Relaxed point defects in K3La2V3O12 (C2/c)

Each is one defect in a periodic cell, named by the atoms that it adds and removes. Nearby atoms may have rearranged, and its site needn't be the most stable one. Unless it was free, the lattice is the bulk crystal's, which may come from another functional.

F in place of one O atom (FK12La8O47V12, charge +1), loosely relaxed in r2SCAN:
80
Lattice="4.1862 -6.8794 6.6129 4.1862 6.8794 6.6129 -9.9862 -6.8794 6.3908" pbc="T T T"
O 1.296 2.315 2.722
O -0.354 -2.398 2.996
O -3.973 -2.298 3.734
V 1.501 1.477 4.199
O 0.312 0.261 4.341
La 1.529 -1.86 4.447
K -2.139 -3.857 4.907
K -2.197 -0.309 4.896
O -5.635 -4.407 5.518
V 1.203 -5.422 5.559
O 1.427 2.504 5.611
O -0.274 -2.305 6.008
K -2.905 -6.9 6.561
K 4.074 0.124 6.585
O -4.002 -2.368 6.827
O 1.427 -4.57 7.026
O 3.035 4.503 6.987
O -5.563 -7.32 7.314
O -8.239 -7.088 7.338
O 1.471 -0.588 7.289
La -6.942 -5.033 7.495
V 0.007 -1.482 7.473
La 0.106 1.806 7.581
O -2.332 -4.451 7.699
O -1.169 -0.272 7.68
O 4.766 2.479 7.773
V -3.625 -3.384 8.156
K 3.414 -3.217 8.219
K 3.439 -6.689 8.266
V 3.44 3.466 8.293
O 0.875 -7.131 8.569
La -0.235 -4.979 8.732
O -4.949 -4.376 8.664
O 2.157 2.387 8.737
O -7.127 -9.206 8.827
V -0.204 -8.412 8.879
O 0.005 -2.517 8.874
F 5.068 -0.974 8.922
O -1.744 -7.696 9.112
O -1.559 2.283 9.292
O -3.233 -2.351 9.466
K -4.338 -6.811 9.821
K 2.569 -0.148 9.874
O 1.654 -4.553 10.149
O -7.026 -6.303 10.502
O -1.49 -4.347 10.742
O 0.071 0.479 10.688
V -1.374 1.413 10.746
La -1.311 -1.872 10.848
O 5.614 2.495 10.791
O -3.761 -9.242 10.929
O -2.586 0.226 10.873
O 3.369 -2.519 11.013
V -5.062 -10.287 11.39
K -5.017 -3.647 11.424
V 2.042 -3.536 11.478
O -6.373 -9.278 11.904
La -1.611 -8.85 11.861
O -0.575 -6.706 11.943
O 0.756 -2.476 11.956
V -1.622 -5.37 12.145
O 6.517 0.172 12.109
La 5.336 -1.903 12.244
O 3.866 0.655 12.209
O -3.207 -5.978 12.369
O -2.929 -2.397 12.62
O -4.638 -11.301 12.699
O 2.408 -4.574 12.788
O -1.183 -4.598 13.611
O -2.829 -9.364 14.028
V -2.818 -1.376 13.982
O 4.02 -2.6 14.116
K 0.476 -6.671 14.745
K 0.721 -3.116 14.767
La -3.063 -4.698 15.087
O -2.226 -7.003 15.314
V -3.161 -8.393 15.372
O -1.247 -4.42 16.668
O -2.891 -9.158 16.83
K -0.942 -6.94 17.961

F in place of one O atom (FK12La8O47V12, charge -1, atomic moments summing to 1.8 μB), loosely relaxed in r2SCAN:
80
Lattice="4.1862 -6.8794 6.6129 4.1862 6.8794 6.6129 -9.9862 -6.8794 6.3908" pbc="T T T"
O 1.264 2.318 2.739
O -0.349 -2.316 2.985
V 1.525 1.489 4.216
O 1.296 -4.319 4.279
La 1.566 -1.844 4.367
O 0.344 0.266 4.362
K -2.172 -3.73 4.891
K -2.169 -0.248 4.863
O -5.655 -4.418 5.467
O 1.428 2.502 5.634
V 1.203 -5.366 5.67
O -0.182 -2.271 6.006
O -4.018 -2.38 6.816
O 3.042 4.606 6.996
O 1.45 -4.54 7.147
O -5.521 -7.555 7.253
O 1.566 -0.607 7.405
O -8.189 -7.109 7.492
La -6.992 -4.962 7.464
V 0.07 -1.457 7.484
O -2.315 -4.437 7.622
O -1.093 -0.217 7.596
La 0.133 1.888 7.603
O 4.746 2.546 7.736
V -3.622 -3.409 8.123
K 3.463 -6.587 8.241
K 3.461 -3.121 8.221
V 3.446 3.552 8.273
O -4.918 -4.448 8.616
O 0.948 -7.098 8.765
La -0.277 -5.006 8.758
O 2.152 2.496 8.756
V -0.213 -8.347 8.88
O -0.077 -2.504 8.874
O -1.708 -7.492 8.974
O 5.426 -0.305 9.006
O -1.627 2.268 9.225
O -3.214 -2.389 9.438
K -4.377 -6.924 9.73
K 2.825 0.043 9.849
O 1.635 -4.52 10.163
O 0.044 -9.185 10.343
O -6.986 -6.274 10.516
O 0.11 0.558 10.614
V -1.376 1.424 10.689
O -3.79 -9.401 10.826
O -1.528 -4.399 10.777
O -2.56 0.201 10.825
La -1.346 -1.905 10.893
O 3.325 -2.453 10.975
V -5.108 -10.394 11.365
K -5.102 -3.735 11.369
K -5.091 -0.277 11.423
V 2.036 -3.495 11.474
O -6.383 -9.325 11.876
La -1.75 -8.81 11.965
O 0.719 -2.488 11.987
O -0.5 -6.684 12.061
La 5.434 -1.854 12.073
O 6.583 0.313 12.146
O -3.162 -6.35 12.178
V -1.686 -5.463 12.158
O 3.9 0.656 12.371
O -3.107 -2.309 12.497
O -4.732 -11.445 12.665
O 2.438 -4.527 12.779
K -5.786 -6.844 13.003
K 1.304 -0.03 13.096
O -1.499 -4.662 13.651
O -2.966 -9.481 13.846
V -2.853 -1.484 13.975
O 4.086 -2.509 14.107
K 0.586 -6.681 14.731
K 0.517 -3.208 14.727
La -3.28 -5.084 15.306
V -3.183 -8.439 15.366
O -2.99 -2.505 15.376
F -1.802 -7.042 15.464
O -1.353 -4.524 16.677
O -2.869 -9.16 17.007

F in place of one O atom (FK12La8O47V12, atomic moments summing to 0.9 μB), relaxed in r2SCAN:
80
Lattice="4.1862 -6.8794 6.6129 4.1862 6.8794 6.6129 -9.9862 -6.8794 6.3908" pbc="T T T"
O 1.267 2.261 2.726
O -0.323 -2.355 2.929
O 1.332 -4.372 4.237
V 1.492 1.451 4.213
La 1.561 -1.863 4.359
O 0.306 0.236 4.354
K -2.187 -3.721 4.886
K -2.242 -0.213 4.882
O -5.674 -4.382 5.505
V 1.228 -5.414 5.638
O 1.397 2.504 5.601
O -0.169 -2.302 5.982
K -2.92 -6.876 6.508
K 4.164 0.011 6.618
O -4.022 -2.387 6.815
O 3.065 4.511 6.919
O 1.507 -4.594 7.105
O -5.528 -7.471 7.308
O -8.19 -7.171 7.408
V 0.074 -1.465 7.449
O 1.546 -0.576 7.357
La -6.98 -5.02 7.469
O -2.328 -4.422 7.64
O -1.111 -0.251 7.608
La 0.109 1.866 7.604
O 4.777 2.469 7.752
V -3.638 -3.399 8.135
K 3.471 -6.649 8.229
K 3.479 -3.144 8.234
V 3.462 3.495 8.238
O -4.948 -4.429 8.624
La -0.263 -5.016 8.722
O 2.16 2.46 8.73
O 0.947 -7.122 8.75
O -0.009 -2.515 8.836
V -0.225 -8.355 8.89
O -1.723 -7.51 8.962
O 5.355 -0.598 9.096
O -1.612 2.277 9.249
O -3.255 -2.354 9.441
K -4.381 -6.9 9.768
K 2.723 -0.001 9.872
O 1.626 -4.524 10.166
O 0.02 -9.178 10.362
O -7.03 -6.333 10.519
O 0.093 0.565 10.645
O -1.506 -4.341 10.67
V -1.382 1.456 10.729
La -1.317 -1.869 10.792
O -3.768 -9.358 10.875
O -2.56 0.228 10.868
O 3.308 -2.458 10.993
K -5.081 -0.236 11.343
V -5.076 -10.376 11.371
K -5.071 -3.721 11.379
V 2.006 -3.501 11.48
O -6.378 -9.34 11.865
La -1.713 -8.7 12.013
O 0.691 -2.485 11.983
O -0.573 -6.676 12.078
V -1.784 -5.373 12.056
La 5.359 -1.883 12.113
O 6.574 0.227 12.092
O -3.26 -6.252 12.218
O 3.919 0.623 12.369
O -2.941 -2.424 12.529
O -4.683 -11.407 12.681
O 2.415 -4.521 12.793
F -1.256 -4.664 13.76
O -3.028 -9.39 14.005
V -2.801 -1.499 13.964
O 4.08 -2.522 14.109
K 0.546 -6.667 14.716
K 0.652 -3.122 14.757
O -1.983 -7.098 15.244
La -3.204 -5.011 15.306
V -3.143 -8.343 15.389
O -2.937 -2.521 15.372
O -1.301 -4.528 16.676
O -2.887 -9.166 16.863

F in place of one O atom (FK12La8O47V12, charge +1), loosely relaxed in HSE06:
80
Lattice="4.1862 -6.8794 6.6129 4.1862 6.8794 6.6129 -9.9862 -6.8794 6.3908" pbc="T T T"
O 1.276 2.267 2.741
O -0.316 -2.393 2.912
V 1.494 1.449 4.208
O 1.305 -4.371 4.287
O 0.334 0.226 4.331
La 1.548 -1.865 4.356
K -2.149 -3.699 4.872
K -2.176 -0.205 4.876
O -5.7 -4.405 5.506
O 1.366 2.501 5.583
V 1.225 -5.431 5.664
O -0.161 -2.263 6.006
K -2.909 -6.892 6.518
K 4.135 0.023 6.615
O -4.028 -2.375 6.841
O 3.061 4.48 6.92
O 1.516 -4.619 7.119
O -5.542 -7.494 7.336
O -8.176 -7.147 7.412
O 1.538 -0.594 7.41
La -6.998 -5.02 7.503
V 0.065 -1.446 7.471
O -2.335 -4.431 7.646
O -1.093 -0.22 7.602
La 0.114 1.888 7.596
O 4.783 2.459 7.748
V -3.631 -3.412 8.132
K 3.476 -6.695 8.225
K 3.473 -3.162 8.247
V 3.468 3.475 8.226
O -4.938 -4.424 8.605
La -0.239 -4.996 8.679
O 2.175 2.446 8.709
O 0.945 -7.096 8.769
O -0.071 -2.505 8.842
V -0.205 -8.328 8.899
O -1.688 -7.491 8.965
O 5.387 -0.56 9.051
O -1.59 2.265 9.277
O -3.217 -2.417 9.448
K -4.381 -6.888 9.746
K 2.726 0.002 9.885
O 1.565 -4.498 10.208
O 0.028 -9.136 10.375
O -7.023 -6.292 10.534
O -1.547 -4.433 10.749
O 0.069 0.547 10.681
V -1.386 1.433 10.734
La -1.32 -1.836 10.816
O -2.562 0.222 10.844
O -3.765 -9.335 10.898
O 3.272 -2.451 11.032
V -5.076 -10.354 11.371
K -5.088 -3.665 11.37
K -5.088 -0.191 11.377
V 1.98 -3.489 11.507
O -6.375 -9.336 11.849
La -1.703 -8.857 11.999
O -0.553 -6.63 12.018
O 0.654 -2.503 12.005
V -1.684 -5.428 12.092
La 5.363 -1.905 12.112
O 6.554 0.222 12.082
O -3.154 -6.202 12.165
O 3.929 0.627 12.404
O -2.948 -2.366 12.518
O -4.67 -11.371 12.665
O 2.39 -4.501 12.807
F -1.381 -4.57 13.675
O -3.001 -9.37 14.004
V -2.816 -1.487 13.968
O 4.109 -2.502 14.138
K 0.588 -6.732 14.807
K 0.66 -3.129 14.786
O -1.991 -7.043 15.182
V -3.124 -8.298 15.36
La -3.263 -4.996 15.399
O -2.985 -2.52 15.355
O -1.294 -4.484 16.672
O -2.88 -9.092 16.833

F in place of one O atom (FK12La8O47V12, atomic moments summing to 0.9 μB), loosely relaxed in HSE06:
80
Lattice="4.1862 -6.8794 6.6129 4.1862 6.8794 6.6129 -9.9862 -6.8794 6.3908" pbc="T T T"
O 1.277 2.233 2.728
O -0.321 -2.396 2.922
V 1.479 1.43 4.204
O 1.36 -4.388 4.267
O 0.31 0.215 4.322
La 1.553 -1.874 4.36
K -2.183 -3.692 4.884
K -2.243 -0.161 4.873
O -5.713 -4.41 5.478
O 1.355 2.487 5.575
V 1.233 -5.436 5.65
O -0.164 -2.271 5.986
K -2.92 -6.875 6.509
K 4.173 0.011 6.615
O -4.022 -2.431 6.828
O 3.061 4.472 6.931
O 1.502 -4.616 7.102
O -5.548 -7.48 7.341
O -8.182 -7.156 7.375
V 0.062 -1.44 7.443
O 1.527 -0.572 7.377
La -6.985 -5.014 7.469
O -2.323 -4.438 7.65
O -1.106 -0.226 7.578
La 0.108 1.88 7.599
O 4.772 2.457 7.763
V -3.631 -3.431 8.135
K 3.472 -6.701 8.227
K 3.478 -3.173 8.241
V 3.461 3.468 8.24
O -4.938 -4.45 8.61
La -0.244 -4.991 8.725
O 2.168 2.439 8.718
O 0.938 -7.105 8.77
O -0.039 -2.487 8.816
V -0.213 -8.342 8.888
O -1.7 -7.514 8.936
O 5.366 -0.605 9.076
O -1.603 2.248 9.246
O -3.244 -2.402 9.434
K -4.386 -6.902 9.767
K 2.721 -0.003 9.87
O 1.637 -4.476 10.174
O 0.015 -9.164 10.347
O -7.053 -6.335 10.551
O -1.437 -4.345 10.689
O 0.078 0.566 10.661
V -1.392 1.432 10.716
La -1.316 -1.884 10.793
O -2.551 0.205 10.838
O -3.781 -9.339 10.893
O 3.307 -2.433 11.009
K -5.084 -0.179 11.346
V -5.082 -10.345 11.379
K -5.078 -3.683 11.378
V 2.014 -3.469 11.483
O -6.382 -9.326 11.864
La -1.699 -8.733 12.014
O 0.704 -2.467 11.977
O -0.576 -6.712 12.072
V -1.755 -5.392 12.051
La 5.364 -1.905 12.117
O 6.561 0.205 12.121
O -3.233 -6.24 12.202
O 3.931 0.627 12.346
O -2.924 -2.399 12.531
O -4.682 -11.365 12.676
O 2.421 -4.482 12.783
F -1.307 -4.652 13.756
O -2.989 -9.379 14.032
V -2.812 -1.486 13.96
O 4.124 -2.514 14.125
K 0.536 -6.714 14.699
K 0.647 -3.146 14.767
O -2 -7.076 15.278
La -3.215 -4.995 15.329
V -3.139 -8.327 15.396
O -2.985 -2.5 15.357
O -1.312 -4.48 16.69
O -2.904 -9.144 16.862

F in place of one O atom (FK12La8O47V12, charge -1), loosely relaxed in HSE06:
80
Lattice="4.1862 -6.8794 6.6129 4.1862 6.8794 6.6129 -9.9862 -6.8794 6.3908" pbc="T T T"
O 1.398 2.245 2.762
O -0.225 -2.461 2.88
O 1.521 -4.39 4.203
V 1.51 1.373 4.213
O 0.293 0.199 4.268
La 1.537 -1.91 4.488
K -2.231 -3.739 4.896
K -2.29 -0.105 4.931
O -5.655 -4.402 5.445
V 1.188 -5.394 5.578
O 1.367 2.447 5.569
O -0.301 -2.255 6.009
K -2.883 -6.823 6.464
O -4.056 -2.463 6.879
O 3.097 4.391 6.908
O 1.377 -4.53 7.03
O -5.589 -7.325 7.173
O -8.239 -7.069 7.341
O 1.458 -0.598 7.32
La -6.956 -4.958 7.401
V -0.034 -1.416 7.458
O -1.166 -0.171 7.575
La 0.133 1.893 7.591
O -2.353 -4.439 7.699
O 4.791 2.355 7.731
K 3.418 -6.821 8.227
V -3.664 -3.433 8.191
V 3.502 3.398 8.219
K 3.487 -3.277 8.258
O -4.963 -4.473 8.648
O 2.189 2.407 8.731
V -0.185 -8.316 8.844
O -1.732 -7.623 8.838
O 0.881 -6.997 8.787
La -0.303 -4.9 8.786
O -7.03 -9.098 8.884
O -0.131 -2.427 8.863
O -1.565 2.234 9.246
O 5.167 -1.129 9.253
O -3.301 -2.395 9.499
K -4.48 -7.007 9.644
K 2.686 -0.069 9.814
O 1.602 -4.444 10.191
O 0.058 -9.103 10.323
O -7.047 -6.419 10.666
O 0.074 0.526 10.661
V -1.382 1.403 10.713
O -1.51 -4.274 10.772
O -3.78 -9.373 10.861
La -1.374 -1.947 10.922
O -2.577 0.205 10.873
O 3.292 -2.439 11.029
V -5.075 -10.362 11.342
K -5.02 -3.762 11.376
V 1.997 -3.442 11.509
O -3.144 -6.554 11.798
O -6.36 -9.349 11.883
La -1.712 -8.688 11.969
V -1.765 -5.527 12.046
O 0.728 -2.395 12.001
La 5.425 -1.971 11.97
O 3.82 0.81 12.143
O 6.451 0.158 12.236
O -0.575 -6.788 12.43
O -4.677 -11.386 12.638
O 2.438 -4.444 12.806
O -2.985 -2.497 12.76
K -5.595 -6.998 13.011
F -0.937 -4.486 13.642
O -2.939 -9.365 14.021
V -2.83 -1.347 14
O 4.242 -2.486 14.09
K 0.443 -6.726 14.844
K 0.835 -3.074 14.774
La -2.96 -4.603 14.963
O -2.342 -6.878 15.193
V -3.182 -8.344 15.403
O -1.257 -4.48 16.625
O -2.665 -9.053 16.86
K -1.007 -6.979 17.921
